Relaxed point defects in CsLaCdTe3 (Cmcm)

Each is one defect in a periodic cell, named by the atoms that it adds and removes. Nearby atoms may have rearranged, and its site needn't be the most stable one. Unless it was free, the lattice is the bulk crystal's, which may come from another functional.

Na in place of one Cd atom (Cd7Cs8La8NaTe24, charge +1), relaxed in r2SCAN:
48
Lattice="-7.0483 8.5162 0 -11.7471 -8.5162 0 2.3494 8.5162 12.305" pbc="T T T"
La -9.258 0.04 0.133
La -14.254 0.08 0.12
Te -16.48 -2.161 0.645
Te -7.016 -2.199 0.664
Te -9.371 6.312 0.667
Te -11.807 -1.867 1.666
Cs -2.508 4.058 3.05
Cs -9.391 -4.25 3.082
Cd -6.927 -0.761 3.079
Na -11.737 0.79 3.128
Te -4.633 0.965 3.079
Te -14.551 1.258 3.083
Te -8.921 1.277 3.081
Cs -11.698 4.334 3.069
Cs -6.902 4.312 3.072
Cd -9.365 7.793 3.078
Cd -4.836 7.77 3.077
Te -7.111 9.553 3.077
Te -11.813 -1.89 4.495
Te -14.053 6.316 5.494
Te -9.372 6.307 5.486
Te -4.731 6.335 5.499
La -9.247 0.035 6.037
La -2.515 8.574 6.041
La -11.686 8.456 6.209
La -7.091 8.472 6.202
Te -11.754 2.021 6.656
Te -6.97 2.094 6.847
Te -4.785 10.646 6.896
Te -9.393 10.624 6.963
Cs -9.419 4.232 8.975
Te -9.414 -1.133 9.119
Cd -11.748 0.594 9.109
Cs -14.087 4.268 9.143
Te -2.332 7.382 9.112
Cd -7.047 0.585 9.223
Cd -4.703 9.091 9.243
Cs -4.689 4.271 9.304
Cd -9.396 9.117 9.345
Te -11.728 7.389 9.351
Te -7.071 7.38 9.358
Cs -7.061 12.743 9.481
Te -11.749 2.105 11.49
Te -7.13 2.145 11.568
Te -4.611 10.599 11.618
Te -9.391 10.548 11.794
La -2.286 8.447 12.259
La 2.308 8.487 12.259

Na in place of one Cd atom (Cd7Cs8La8NaTe24, atomic moments summing to 0.6 μB), relaxed in r2SCAN:
48
Lattice="-7.0483 8.5162 0 -11.7471 -8.5162 0 2.3494 8.5162 12.305" pbc="T T T"
La -14.097 0.003 0.026
La -9.376 -0.016 0.02
La -4.698 0.002 0.002
La -0.016 0.011 0.006
Te -11.749 -2.129 0.511
Te -7.017 -2.154 0.701
Te -16.474 -2.121 0.694
Te -9.403 6.371 0.686
Cs -9.451 -4.251 3.083
Na -11.745 -0.613 3.073
Cd -7.002 -0.631 3.08
Te -14.215 1.126 3.078
Te -9.273 1.103 3.073
Te -4.659 1.104 3.076
Cs -11.738 4.143 3.091
Cs -7.028 4.216 3.079
Cs -2.322 4.289 3.08
Cd -9.409 7.853 3.079
Cd -4.741 7.916 3.079
Te -7.1 9.618 3.077
Te -14.064 6.381 5.47
Te -9.401 6.377 5.475
Te -4.721 6.385 5.457
Te -11.736 -2.126 5.639
La -14.102 -0.007 6.13
La -9.389 0.003 6.132
La -4.697 0.018 6.154
La -7.06 8.523 6.15
Te -11.754 2.138 6.828
Te -7.052 2.164 6.849
Te -4.713 10.659 6.829
Te -2.358 2.146 6.859
Cs -7.042 12.866 9.132
Te -9.379 -1.05 9.238
Cd -11.747 0.647 9.216
Cd -7.051 0.689 9.238
Cs -14.099 4.32 9.216
Cs -4.693 4.313 9.249
Te -11.765 7.469 9.227
Te -7.028 7.451 9.219
Te -2.363 7.452 9.234
Cd -9.388 9.161 9.247
Cd -4.696 9.185 9.222
Cs -9.404 4.353 9.324
Te -7.055 2.148 11.639
Te -9.373 10.648 11.638
Te -4.688 10.667 11.607
Te -0.009 10.66 11.607
